Relaxed structures: F-43m AlP(111)A on F-43m GaAs(111)B

4 cells of AlP(111)A on 4 of GaAs(111)B, with [1-10] along [10-1]; the film is strained by +3.4% and +3.4% in the plane and −1.4% along its normal. The learned potential PET-MAD placed the film on the substrate, for up to three pairs of terminations. DFT then relaxed up to 6 Å on each side of the interface, with the rest of the substrate held and the rest of the film rigid, and the same atoms of each slab alone.

The interface (28 Al, 28 As, 28 Ga and 28 P atoms), relaxed in r2SCAN+rVV10:
112
Lattice="7.9899 0 0 -3.9949 6.9194 0 0 0 56" pbc="T T F"
As -0.003 0.291 6.846
Ga 3.992 2.481 6.763
As -1.746 3.308 6.845
As 1.741 3.31 6.843
Ga -2.154 5.673 6.763
Ga 2.153 5.671 6.758
As 0 6.915 6.906
Ga 0.002 0.004 9.328
Ga -1.991 3.454 9.328
Ga 1.993 3.455 9.325
Ga 0.003 6.918 9.402
As 1.993 1.155 10.192
As 6.001 1.155 10.193
As 0.002 4.604 10.192
As 3.996 4.611 10.182
Ga 1.998 1.153 12.629
Ga 5.992 1.153 12.629
Ga 0 4.613 12.629
Ga 3.995 4.613 12.629
As 0 2.307 13.444
As 3.995 2.307 13.444
As -1.998 5.766 13.444
As 1.998 5.766 13.444
Ga 0 2.307 15.891
Ga 3.995 2.307 15.891
Ga -1.998 5.766 15.891
Ga 1.998 5.766 15.891
As 0 0 16.706
As 3.995 0 16.706
As -1.997 3.46 16.706
As 1.997 3.46 16.706
Ga 0 0 19.152
Ga 3.995 0 19.152
Ga -1.997 3.46 19.152
Ga 1.997 3.46 19.152
As 1.998 1.153 19.968
As 5.992 1.153 19.968
As 0 4.613 19.968
As 3.995 4.613 19.968
Ga 1.998 1.153 22.414
Ga 5.992 1.153 22.414
Ga 0 4.613 22.414
Ga 3.995 4.613 22.414
As 0.001 2.307 23.227
As 3.994 2.307 23.228
As -1.998 5.766 23.227
As 1.998 5.765 23.228
Ga -0.006 2.306 25.669
Ga 3.994 2.306 25.669
Ga -2.001 5.767 25.667
Ga 1.994 5.77 25.67
As 3.991 0 26.489
As 7.987 0 26.489
As 1.994 3.46 26.484
As 5.989 3.461 26.488
Al 3.988 0.002 28.94
Al 7.983 0 28.941
Ga 1.988 3.461 28.933
Al 5.984 3.459 28.94
P 1.99 1.155 29.669
P 5.984 1.154 29.667
P -0.01 4.615 29.668
P 3.986 4.613 29.669
Al 1.985 1.157 32.041
Al 5.979 1.156 32.041
Al -0.012 4.615 32.04
Al 3.981 4.614 32.041
P -0.014 2.31 32.775
P 3.98 2.31 32.775
P -2.012 5.769 32.773
P 1.983 5.769 32.775
Al -0.02 2.313 35.148
Al 3.974 2.313 35.148
Al -2.018 5.773 35.148
Al 1.977 5.773 35.148
P 3.975 0.006 35.888
P 7.97 0.006 35.888
P 1.978 3.466 35.888
P 5.973 3.466 35.888
Al 3.975 0.007 38.258
Al 7.969 0.007 38.258
Al 1.977 3.466 38.258
Al 5.972 3.466 38.258
P 1.978 1.159 38.998
P 5.973 1.159 38.998
P -0.02 4.619 38.998
P 3.975 4.619 38.998
Al 1.977 1.16 41.368
Al 5.972 1.16 41.368
Al -0.02 4.62 41.368
Al 3.975 4.62 41.368
P -0.02 2.313 42.108
P 3.975 2.313 42.108
P -2.017 5.772 42.108
P 1.978 5.772 42.108
Al -0.02 2.313 44.478
Al 3.974 2.313 44.478
Al -2.018 5.773 44.478
Al 1.977 5.773 44.478
P 1.982 3.465 45.109
P 5.929 3.45 45.129
P -0.017 6.899 45.143
P 7.965 0.007 45.413
Al -1.97 3.493 47.455
Al 1.852 3.546 47.464
Al -0.053 6.732 47.491
Al 3.944 6.896 47.88
P 5.793 1.206 48.342
P 2.055 1.251 48.335
P 3.965 4.48 48.377
P -0.078 4.563 48.372
Al 3.909 2.324 49.267

The strained slab of F-43m AlP(111)A alone (28 Al and 28 P atoms), relaxed in r2SCAN+rVV10:
56
Lattice="7.9899 0 0 -3.9949 6.9194 0 0 0 33.6" pbc="T T F"
Al -2.001 3.617 6.947
Al -3.86 6.832 6.947
Al -0.146 6.828 6.947
P 5.985 1.147 7.045
P 1.99 1.296 6.99
P 0.131 4.527 6.988
P 3.859 4.534 6.99
Al 1.991 1.153 9.37
Al -0.001 4.604 9.367
Al 3.984 4.605 9.371
Al 5.986 1.148 9.47
P -0.002 2.305 10.158
P 3.982 2.305 10.159
P -2.005 5.761 10.17
P 1.99 5.755 10.158
Al -0.011 2.303 12.533
Al 3.984 2.303 12.533
Al -2.008 5.763 12.533
Al 1.987 5.763 12.533
P 1.987 3.456 13.272
P 5.982 3.456 13.272
P -0.01 6.916 13.272
P 3.985 6.916 13.272
Al 1.987 3.456 15.643
Al 5.982 3.456 15.643
Al -0.011 6.916 15.643
Al 3.984 6.916 15.643
P 1.987 1.149 16.382
P 5.982 1.149 16.382
P -0.01 4.609 16.382
P 3.985 4.609 16.382
Al 1.987 1.15 18.752
Al 5.982 1.15 18.752
Al -0.011 4.609 18.752
Al 3.984 4.609 18.752
P -0.01 2.303 19.492
P 3.985 2.303 19.492
P -2.008 5.762 19.492
P 1.987 5.762 19.492
Al -0.011 2.303 21.862
Al 3.984 2.303 21.862
Al -2.008 5.763 21.862
Al 1.987 5.763 21.862
P 5.939 3.44 22.514
P 1.992 3.455 22.494
P -0.007 6.889 22.527
P 3.98 6.917 22.797
Al -1.961 3.483 24.84
Al 1.862 3.536 24.849
Al -0.043 6.722 24.876
Al 3.953 6.886 25.264
P 2.065 1.24 25.719
P 5.803 1.196 25.727
P 3.975 4.47 25.761
P -0.069 4.553 25.757
Al 3.919 2.314 26.651

The interface (28 Al, 28 As, 28 Ga and 28 P atoms), relaxed in r2SCAN+rVV10:
112
Lattice="7.9899 0 0 -3.9949 6.9194 0 0 0 57.6" pbc="T T F"
As -2.003 5.761 6.763
Ga -2.003 3.704 8.321
Ga -3.782 6.794 8.33
Ga -0.223 6.79 8.332
As 5.984 1.148 8.85
Ga 1.994 3.463 9.205
As 1.994 1.129 9.47
As -0.03 4.619 9.47
As 4.017 4.624 9.473
Ga 5.992 1.155 11.567
Ga 1.997 1.166 11.891
Ga 0.011 4.606 11.891
Ga 3.985 4.607 11.894
As 0 2.307 12.625
As 3.995 2.307 12.625
As -1.998 5.766 12.625
As 1.998 5.766 12.625
Ga 0 2.307 15.072
Ga 3.995 2.307 15.072
Ga -1.998 5.766 15.072
Ga 1.998 5.766 15.072
As 0 0 15.887
As 3.995 0 15.887
As -1.997 3.46 15.887
As 1.997 3.46 15.887
Ga 0 0 18.334
Ga 3.995 0 18.334
Ga -1.997 3.46 18.334
Ga 1.997 3.46 18.334
As 1.998 1.153 19.149
As 5.992 1.153 19.149
As 0 4.613 19.149
As 3.995 4.613 19.149
Ga 1.998 1.153 21.596
Ga 5.992 1.153 21.596
Ga 0 4.613 21.596
Ga 3.995 4.613 21.596
As 0 2.307 22.411
As 3.995 2.307 22.411
As -1.998 5.766 22.411
As 1.998 5.766 22.411
Ga 0.001 2.31 24.854
Ga 3.996 2.31 24.869
Ga -1.998 5.769 24.853
Ga 1.997 5.77 24.853
As 0 0.003 25.659
As -1.99 3.467 25.672
As 1.99 3.466 25.671
As -0.001 6.913 25.67
Ga -0.001 0.002 28.101
Ga -1.962 3.482 28.119
Ga 1.963 3.482 28.118
Ga -0.001 6.881 28.117
As 1.996 1.155 28.915
As 5.991 1.154 28.914
P 0 4.614 28.905
As 3.994 4.615 28.912
Al -0.004 4.611 31.291
Al 1.991 1.151 31.353
Al 5.987 1.151 31.354
Al 3.988 4.614 31.351
P -0.007 2.313 32.053
P 3.989 2.307 32.067
P -1.995 5.759 32.05
P 1.983 5.762 32.054
Al -0.008 2.311 34.428
Al 3.987 2.303 34.437
Al -2.002 5.763 34.428
Al 1.985 5.761 34.43
P 3.987 6.918 35.146
P 1.99 3.456 35.157
P 5.984 3.458 35.155
P -0.009 6.917 35.157
Al 1.987 3.457 37.524
Al 5.982 3.457 37.524
Al -0.01 6.917 37.524
Al 3.985 6.917 37.524
P 1.988 1.15 38.263
P 5.983 1.15 38.263
P -0.01 4.609 38.263
P 3.985 4.609 38.263
Al 1.987 1.15 40.633
Al 5.982 1.15 40.633
Al -0.01 4.61 40.633
Al 3.985 4.61 40.633
P -0.01 2.303 41.373
P 3.985 2.303 41.373
P -2.007 5.763 41.373
P 1.988 5.763 41.373
Al -0.01 2.304 43.743
Al 3.985 2.304 43.743
Al -2.008 5.763 43.743
Al 1.987 5.763 43.743
P 1.988 3.456 44.483
P 5.983 3.456 44.483
P -0.01 6.916 44.483
P 3.985 6.916 44.483
Al 1.98 3.465 46.849
Al 3.997 0.018 46.862
Al 7.955 0.016 46.862
Al 5.976 3.444 46.862
P 1.98 1.131 47.598
P 5.976 1.16 47.567
P -0.041 4.634 47.596
P 4.001 4.633 47.598
Al 5.974 1.166 49.946
Al 1.977 1.667 49.903
Al 0.427 4.368 49.904
Al 3.532 4.37 49.904
P -0.046 2.3 50.836
P 4.004 2.3 50.836
P 1.978 5.812 50.837

The strained slab of F-43m AlP(111)A alone (28 Al and 28 P atoms), relaxed in r2SCAN+rVV10:
56
Lattice="7.9899 0 0 -3.9949 6.9194 0 0 0 34.56" pbc="T T F"
P 0 6.91 6.738
Al 2.259 0.993 8.151
Al 5.73 0.998 8.155
Al -0.004 4.905 8.156
P -0.002 2.299 8.571
Al 3.988 4.608 9.024
P 3.992 2.324 9.141
P -2.022 5.747 9.142
P 2.01 5.75 9.149
Al -0.005 2.302 11.11
Al 3.989 2.32 11.492
Al -2.019 5.752 11.493
Al 2.008 5.752 11.496
P -0.007 0.05 12.128
P -1.957 3.427 12.127
P 1.944 3.428 12.128
P -0.007 6.915 12.16
Al 1.987 3.457 14.509
Al 5.982 3.457 14.509
Al -0.01 6.917 14.509
Al 3.985 6.917 14.509
P 1.988 1.15 15.249
P 5.983 1.15 15.249
P -0.01 4.609 15.249
P 3.985 4.609 15.249
Al 1.987 1.15 17.619
Al 5.982 1.15 17.619
Al -0.01 4.61 17.619
Al 3.985 4.61 17.619
P -0.01 2.303 18.358
P 3.985 2.303 18.358
P -2.007 5.763 18.358
P 1.988 5.763 18.358
Al -0.01 2.304 20.729
Al 3.985 2.304 20.729
Al -2.008 5.763 20.729
Al 1.987 5.763 20.729
P 1.988 3.456 21.468
P 5.983 3.456 21.468
P -0.01 6.916 21.468
P 3.985 6.916 21.468
Al 3.997 0.018 23.848
Al 7.955 0.016 23.847
Al 5.976 3.444 23.848
Al 1.98 3.465 23.834
P 1.98 1.131 24.584
P 5.976 1.16 24.553
P -0.041 4.634 24.581
P 4.001 4.633 24.583
Al 5.974 1.166 26.931
Al 1.977 1.667 26.889
Al 0.427 4.368 26.889
Al 3.532 4.37 26.89
P -0.046 2.3 27.822
P 4.004 2.3 27.822
P 1.978 5.812 27.823

The interface (28 Al, 28 As, 28 Ga and 28 P atoms), relaxed in r2SCAN+rVV10:
112
Lattice="7.9899 0 0 -3.9949 6.9194 0 0 0 56" pbc="T T F"
As -0.003 0.291 6.744
Ga 3.992 2.481 6.66
As -1.746 3.308 6.743
As 1.741 3.31 6.741
Ga -2.154 5.673 6.661
Ga 2.153 5.671 6.657
As 0 6.915 6.804
Ga 0.002 0.004 9.226
Ga -1.991 3.454 9.226
Ga 1.993 3.455 9.223
Ga 0.003 6.918 9.3
As 1.993 1.155 10.09
As 6.001 1.155 10.091
As 0.002 4.604 10.09
As 3.996 4.611 10.08
Ga 1.998 1.153 12.527
Ga 5.992 1.153 12.527
Ga 0 4.613 12.527
Ga 3.995 4.613 12.527
As 0 2.307 13.342
As 3.995 2.307 13.342
As -1.998 5.766 13.342
As 1.998 5.766 13.342
Ga 0 2.307 15.789
Ga 3.995 2.307 15.789
Ga -1.998 5.766 15.789
Ga 1.998 5.766 15.789
As 0 0 16.604
As 3.995 0 16.604
As -1.997 3.46 16.604
As 1.997 3.46 16.604
Ga 0 0 19.051
Ga 3.995 0 19.051
Ga -1.997 3.46 19.051
Ga 1.997 3.46 19.051
As 1.998 1.153 19.866
As 5.992 1.153 19.866
As 0 4.613 19.866
As 3.995 4.613 19.866
Ga 1.998 1.153 22.312
Ga 5.992 1.153 22.312
Ga 0 4.613 22.312
Ga 3.995 4.613 22.312
As 4.026 2.317 22.975
As 2.018 5.782 23.144
As -0.035 2.282 23.175
As -2.026 5.761 23.22
Ga 4.141 2.41 25.349
Ga 2.105 5.852 25.614
Ga -0.154 2.308 25.662
Ga -2.135 5.717 25.742
As 2.034 3.452 25.957
As 3.987 0.061 26.067
As 5.916 3.454 26.736
As 7.943 0.023 26.867
Ga 2.018 2.302 28.021
P 3.91 0.867 28.185
Al 5.178 2.751 29.477
Al 3.393 6.479 29.593
Al -0.698 6.518 30.033
Al 1.187 2.947 30.155
P -2.703 5.185 30.349
P -0.844 1.766 30.522
P 1.352 5.321 30.506
P 3.258 1.894 30.851
Al -2.712 5.251 32.81
Al -0.765 1.792 32.916
Al 1.321 5.278 32.903
Al 3.292 1.834 33.129
P -0.706 4.119 33.617
P 1.256 0.634 33.653
P 5.283 0.632 33.717
P 3.305 4.159 33.7
Al 1.293 0.654 36.048
Al 5.288 0.654 36.048
Al -0.705 4.114 36.048
Al 3.29 4.114 36.048
P 1.293 2.961 36.787
P 5.288 2.961 36.787
P -0.704 6.42 36.787
P 3.291 6.42 36.787
Al 1.293 2.961 39.157
Al 5.288 2.961 39.157
Al -0.705 6.42 39.157
Al 3.29 6.42 39.157
P -0.704 1.808 39.897
P 3.291 1.808 39.897
P -2.702 5.267 39.897
P 1.293 5.267 39.897
Al -0.705 1.807 42.267
Al 3.29 1.807 42.267
Al -2.702 5.267 42.267
Al 1.293 5.267 42.267
P 1.293 0.654 43.007
P 5.288 0.654 43.007
P -0.704 4.114 43.007
P 3.291 4.114 43.007
Al 1.28 0.675 45.386
Al 5.277 0.652 45.373
Al -0.697 4.102 45.386
Al 3.261 4.102 45.386
P 1.281 2.961 46.091
P 5.276 2.986 46.122
P -0.741 6.406 46.12
P 3.303 6.404 46.122
Al 5.269 2.449 48.428
Al -0.276 6.677 48.428
Al 2.838 6.67 48.427
Al 1.275 2.961 48.47
P -0.692 1.822 49.36
P 3.243 1.824 49.361
P 1.278 5.235 49.36
